Relaxed structures: Fm-3m LiCl(100) on F-43m BeTe(100)

5 cells of LiCl(100) on 4 of BeTe(100), with [031] along [01-1]; the film is strained by −0.7% and −0.7% in the plane and +0.7% along its normal. The learned potential PET-MAD placed the film on the substrate, for up to three pairs of terminations. DFT then relaxed up to 6 Å on each side of the interface, with the rest of the substrate held and the rest of the film rigid, and the same atoms of each slab alone.

The interface (28 Be, 40 Cl, 40 Li and 28 Te atoms), relaxed in r2SCAN+rVV10:
136
Lattice="0 7.983 0 -7.983 0 0 0 0 51.84" pbc="T T F"
Te -1.994 0.2 6.667
Te -1.991 3.789 6.664
Te -5.985 4.192 6.667
Te -5.982 7.781 6.664
Be -5.907 1.995 6.91
Be -1.915 5.987 6.91
Be -7.98 0.01 8.129
Be -7.979 3.984 8.132
Be -3.988 4.002 8.129
Be -3.988 7.975 8.132
Te -7.968 1.995 9.588
Te -4.006 1.998 9.578
Te -3.977 5.987 9.588
Te -0.015 5.99 9.578
Be -5.987 1.996 10.985
Be -1.996 1.996 10.985
Be -5.987 5.987 10.985
Be -1.996 5.987 10.985
Te -5.987 0 12.396
Te -1.996 0 12.396
Te -5.987 3.991 12.396
Te -1.996 3.991 12.396
Be -3.991 0 13.807
Be 0 0 13.807
Be -3.991 3.991 13.807
Be 0 3.991 13.807
Te -3.991 1.996 15.219
Te 0 1.996 15.219
Te -3.991 5.987 15.219
Te 0 5.987 15.219
Be -5.987 1.996 16.63
Be -1.996 1.996 16.63
Be -5.987 5.987 16.63
Be -1.996 5.987 16.63
Te -5.987 0 18.041
Te -1.996 0 18.041
Te -5.987 3.991 18.041
Te -1.996 3.991 18.041
Be -7.979 4.002 19.45
Be -3.993 -0.001 19.451
Be 0.001 0.002 19.453
Be -3.994 3.996 19.45
Te -7.978 2.006 20.848
Te -3.999 2 20.851
Te -7.97 5.993 20.869
Te -4.001 5.989 20.866
Be -1.994 2.007 22.24
Be -1.996 5.976 22.249
Be -5.993 2.029 22.276
Be -5.984 5.984 22.305
Te -1.919 7.981 23.647
Te -6.044 0.033 23.744
Te -5.86 4 23.741
Te -2.073 3.993 23.701
Be -3.946 0.489 24.649
Be -7.957 3.587 24.618
Li -0.157 0.009 25.722
Li -2.84 4.01 26.384
Cl -3.693 1.262 26.491
Cl -0.08 2.806 26.499
Cl -1.734 6.04 27.14
Li -5.819 2.102 27.277
Cl -4.984 4.493 27.346
Li -7.33 5.331 27.446
Li -4.169 6.8 27.432
Cl -6.54 7.607 27.407
Li -1.748 6.077 29.674
Cl -0.985 0.501 29.85
Cl -5.758 2.071 29.76
Cl -2.541 3.625 29.795
Li -4.884 4.445 29.804
Cl -7.376 5.193 29.836
Cl -4.122 6.911 29.826
Li -6.635 7.682 29.835
Li -3.288 1.302 29.988
Li -0.235 2.818 29.996
Li -0.964 0.47 32.392
Cl -3.358 1.269 32.392
Li -5.753 2.067 32.392
Cl -0.165 2.865 32.392
Li -2.56 3.664 32.392
Cl -4.955 4.462 32.392
Li -7.35 5.26 32.392
Cl -1.762 6.059 32.392
Li -4.157 6.857 32.392
Cl -6.552 7.655 32.392
Cl -0.964 0.47 34.951
Li -3.358 1.269 34.951
Cl -5.753 2.067 34.951
Li -0.165 2.865 34.951
Cl -2.56 3.664 34.951
Li -4.955 4.462 34.951
Cl -7.35 5.26 34.951
Li -1.762 6.059 34.951
Cl -4.157 6.857 34.951
Li -6.552 7.655 34.951
Li -0.964 0.47 37.509
Cl -3.358 1.269 37.509
Li -5.753 2.067 37.509
Cl -0.165 2.865 37.509
Li -2.56 3.664 37.509
Cl -4.955 4.462 37.509
Li -7.35 5.26 37.509
Cl -1.762 6.059 37.509
Li -4.157 6.857 37.509
Cl -6.552 7.655 37.509
Cl -0.964 0.47 40.067
Li -3.358 1.269 40.067
Cl -5.753 2.067 40.067
Li -0.165 2.865 40.067
Cl -2.56 3.664 40.067
Li -4.955 4.462 40.067
Cl -7.35 5.26 40.067
Li -1.762 6.059 40.067
Cl -4.157 6.857 40.067
Li -6.552 7.655 40.067
Cl -3.359 1.267 42.597
Cl -0.166 2.863 42.597
Cl -4.956 4.46 42.597
Cl -1.763 6.056 42.597
Cl -6.552 7.653 42.597
Li -0.954 0.475 42.663
Li -5.744 2.071 42.663
Li -2.551 3.668 42.663
Li -7.341 5.265 42.663
Li -4.147 6.861 42.663
Li -3.355 1.27 45.035
Li -0.161 2.867 45.035
Li -4.951 4.463 45.035
Li -1.758 6.06 45.035
Li -6.548 7.657 45.035
Cl -0.962 0.469 45.213
Cl -5.752 2.065 45.213
Cl -2.558 3.662 45.213
Cl -7.348 5.258 45.213
Cl -4.155 6.855 45.213

The strained slab of Fm-3m LiCl(100) alone (40 Cl and 40 Li atoms), relaxed in r2SCAN+rVV10:
80
Lattice="0 7.983 0 -7.983 0 0 0 0 32" pbc="T T F"
Cl -3.347 1.287 7.021
Cl -0.155 2.883 7.019
Cl -4.944 4.483 7.019
Cl -1.752 6.07 7.014
Cl -6.544 7.671 7.02
Li -0.956 0.494 7.209
Li -5.74 2.087 7.202
Li -2.544 3.702 7.207
Li -7.341 5.28 7.206
Li -4.145 6.88 7.204
Cl -0.953 0.489 9.635
Li -3.35 1.293 9.559
Cl -5.743 2.086 9.633
Li -0.153 2.879 9.558
Cl -2.548 3.685 9.637
Li -4.943 4.488 9.56
Cl -7.34 5.281 9.634
Li -1.75 6.078 9.564
Cl -4.146 6.877 9.635
Li -6.541 7.673 9.555
Li -0.953 0.491 12.166
Cl -3.348 1.29 12.166
Li -5.743 2.088 12.166
Cl -0.155 2.886 12.166
Li -2.55 3.685 12.166
Cl -4.945 4.483 12.166
Li -7.34 5.281 12.166
Cl -1.752 6.08 12.166
Li -4.147 6.878 12.166
Cl -6.542 7.676 12.166
Cl -0.953 0.491 14.724
Li -3.348 1.29 14.724
Cl -5.743 2.088 14.724
Li -0.155 2.886 14.724
Cl -2.55 3.685 14.724
Li -4.945 4.483 14.724
Cl -7.34 5.281 14.724
Li -1.752 6.08 14.724
Cl -4.147 6.878 14.724
Li -6.542 7.676 14.724
Li -0.953 0.491 17.282
Cl -3.348 1.29 17.282
Li -5.743 2.088 17.282
Cl -0.155 2.886 17.282
Li -2.55 3.685 17.282
Cl -4.945 4.483 17.282
Li -7.34 5.281 17.282
Cl -1.752 6.08 17.282
Li -4.147 6.878 17.282
Cl -6.542 7.676 17.282
Cl -0.953 0.491 19.84
Li -3.348 1.29 19.84
Cl -5.743 2.088 19.84
Li -0.155 2.886 19.84
Cl -2.55 3.685 19.84
Li -4.945 4.483 19.84
Cl -7.34 5.281 19.84
Li -1.752 6.08 19.84
Cl -4.147 6.878 19.84
Li -6.542 7.676 19.84
Li -0.944 0.496 22.436
Cl -3.349 1.288 22.371
Li -5.734 2.092 22.436
Cl -0.156 2.884 22.371
Li -2.541 3.689 22.436
Cl -4.946 4.481 22.371
Li -7.33 5.286 22.436
Cl -1.752 6.077 22.371
Li -4.137 6.882 22.436
Cl -6.542 7.674 22.371
Li -3.344 1.291 24.808
Li -0.151 2.888 24.808
Li -4.941 4.484 24.808
Li -1.748 6.081 24.808
Li -6.538 7.678 24.808
Cl -0.952 0.49 24.986
Cl -5.741 2.086 24.986
Cl -2.548 3.683 24.986
Cl -7.338 5.279 24.986
Cl -4.145 6.876 24.986

The interface (28 Be, 40 Cl, 40 Li and 28 Te atoms), relaxed in r2SCAN+rVV10:
136
Lattice="0 7.983 0 -7.983 0 0 0 0 56" pbc="T T F"
Te -1.99 3.984 7.215
Te -5.982 7.976 7.215
Be -7.43 0 8.973
Be -4.538 0.002 8.979
Be -3.439 3.992 8.973
Be -0.546 3.994 8.979
Te -3.99 1.999 10.227
Te 0 1.996 10.225
Te -7.981 5.991 10.227
Te -3.992 5.988 10.225
Be -5.987 2.022 11.649
Be -1.996 6.014 11.649
Be -1.995 1.972 11.65
Be -5.987 5.963 11.65
Te -5.987 0 13.052
Te -1.996 0 13.052
Te -5.987 3.991 13.052
Te -1.996 3.991 13.052
Be -3.991 0 14.464
Be 0 0 14.464
Be -3.991 3.991 14.464
Be 0 3.991 14.464
Te -3.991 1.996 15.875
Te 0 1.996 15.875
Te -3.991 5.987 15.875
Te 0 5.987 15.875
Be -5.987 1.996 17.286
Be -1.996 1.996 17.286
Be -5.987 5.987 17.286
Be -1.996 5.987 17.286
Te -5.987 0 18.697
Te -1.996 0 18.697
Te -5.987 3.991 18.697
Te -1.996 3.991 18.697
Be -3.991 0 20.109
Be 0 0 20.109
Be -3.991 3.991 20.109
Be 0 3.991 20.109
Te -3.994 1.996 21.505
Te -0.005 1.997 21.528
Te -3.996 5.987 21.524
Te -0.004 5.987 21.507
Be -5.964 1.997 22.921
Be -2.029 1.996 22.925
Be -6.017 5.985 22.921
Be -1.977 5.984 22.92
Te -5.995 0 24.349
Te -5.987 3.991 24.357
Te -2.002 3.993 24.36
Te -2.01 7.978 24.352
Be -0.013 0.531 25.61
Be -0.002 3.451 25.617
Be -3.994 4.526 25.641
Be -4.006 7.455 25.628
Te -0.006 1.987 27.357
Te -4.033 5.996 27.377
Cl -2.441 0.955 30.788
Cl -4.047 4.14 30.802
Cl -0.843 5.738 30.775
Cl -5.644 7.355 30.809
Cl -7.228 2.563 30.889
Li -0.054 0.152 30.989
Li -4.838 1.751 30.993
Li -1.647 3.349 30.978
Li -6.433 4.957 30.985
Li -3.232 6.543 30.951
Cl -0.057 0.153 33.422
Li -2.444 0.955 33.362
Cl -4.833 1.753 33.428
Li -7.236 2.556 33.391
Cl -1.653 3.355 33.42
Li -4.043 4.153 33.363
Cl -6.436 4.959 33.425
Li -0.85 5.743 33.361
Cl -3.242 6.544 33.404
Li -5.637 7.348 33.366
Li -0.051 0.16 35.965
Cl -2.446 0.958 35.965
Li -4.84 1.756 35.965
Cl -7.235 2.554 35.965
Li -1.647 3.353 35.965
Cl -4.042 4.151 35.965
Li -6.437 4.949 35.965
Cl -0.849 5.748 35.965
Li -3.244 6.546 35.965
Cl -5.639 7.344 35.965
Cl -0.051 0.16 38.523
Li -2.446 0.958 38.523
Cl -4.84 1.756 38.523
Li -7.235 2.554 38.523
Cl -1.647 3.353 38.523
Li -4.042 4.151 38.523
Cl -6.437 4.949 38.523
Li -0.849 5.748 38.523
Cl -3.244 6.546 38.523
Li -5.639 7.344 38.523
Li -0.051 0.16 41.081
Cl -2.446 0.958 41.081
Li -4.84 1.756 41.081
Cl -7.235 2.554 41.081
Li -1.647 3.353 41.081
Cl -4.042 4.151 41.081
Li -6.437 4.949 41.081
Cl -0.849 5.748 41.081
Li -3.244 6.546 41.081
Cl -5.639 7.344 41.081
Cl -0.051 0.16 43.64
Li -2.446 0.958 43.64
Cl -4.84 1.756 43.64
Li -7.235 2.554 43.64
Cl -1.647 3.353 43.64
Li -4.042 4.151 43.64
Cl -6.437 4.949 43.64
Li -0.849 5.748 43.64
Cl -3.244 6.546 43.64
Li -5.639 7.344 43.64
Li -0.041 0.164 46.236
Cl -2.446 0.956 46.17
Li -4.831 1.761 46.236
Cl -7.236 2.552 46.17
Li -1.638 3.357 46.236
Cl -4.043 4.149 46.17
Li -6.428 4.954 46.236
Cl -0.85 5.746 46.17
Li -3.235 6.55 46.236
Cl -5.639 7.342 46.17
Li -2.442 0.959 48.608
Li -7.231 2.556 48.608
Li -4.038 4.153 48.608
Li -0.845 5.749 48.608
Li -5.635 7.346 48.608
Cl -0.049 0.158 48.786
Cl -4.839 1.754 48.786
Cl -1.645 3.351 48.786
Cl -6.435 4.947 48.786
Cl -3.242 6.544 48.786
